Relaxed structures from a DFT study of a free-standing 4.98 nm thick (111) film of Ag (Fm-3m); 21 atomic layers

They can include metastable forms, forms that only their symmetry keeps from distorting, and reference structures, such as a clean host or a free molecule. Many lattices were held, and may come from another functional.

A film (21 Ag atoms), relaxed in PBEsol:
21
Lattice="2.9027 0 0 1.4514 2.5138 0 0 0 62.4" pbc="T T F"
Ag 2.903 1.676 8.058
Ag 1.451 0.838 10.349
Ag 0 0 12.644
Ag 2.903 1.676 14.956
Ag 1.451 0.838 17.274
Ag 0 0 19.592
Ag 2.903 1.676 21.911
Ag 1.451 0.838 24.23
Ag 0 0 26.549
Ag 2.903 1.676 28.877
Ag 1.451 0.838 31.2
Ag 0 0 33.523
Ag 2.903 1.676 35.851
Ag 1.451 0.838 38.17
Ag 0 0 40.489
Ag 2.903 1.676 42.808
Ag 1.451 0.838 45.126
Ag 0 0 47.444
Ag 2.903 1.676 49.756
Ag 1.451 0.838 52.051
Ag 0 0 54.342

A film (21 Ag atoms), relaxed in r2SCAN:
21
Lattice="2.9027 0 0 1.4514 2.5138 0 0 0 62.4" pbc="T T F"
Ag 2.903 1.676 7.585
Ag 1.451 0.838 9.941
Ag 0 0 12.291
Ag 2.903 1.676 14.649
Ag 1.451 0.838 17.017
Ag 0 0 19.376
Ag 2.903 1.676 21.744
Ag 1.451 0.838 24.105
Ag 0 0 26.468
Ag 2.903 1.676 28.835
Ag 1.451 0.838 31.2
Ag 0 0 33.565
Ag 2.903 1.676 35.932
Ag 1.451 0.838 38.295
Ag 0 0 40.656
Ag 2.903 1.676 43.024
Ag 1.451 0.838 45.383
Ag 0 0 47.751
Ag 2.903 1.676 50.109
Ag 1.451 0.838 52.459
Ag 0 0 54.815
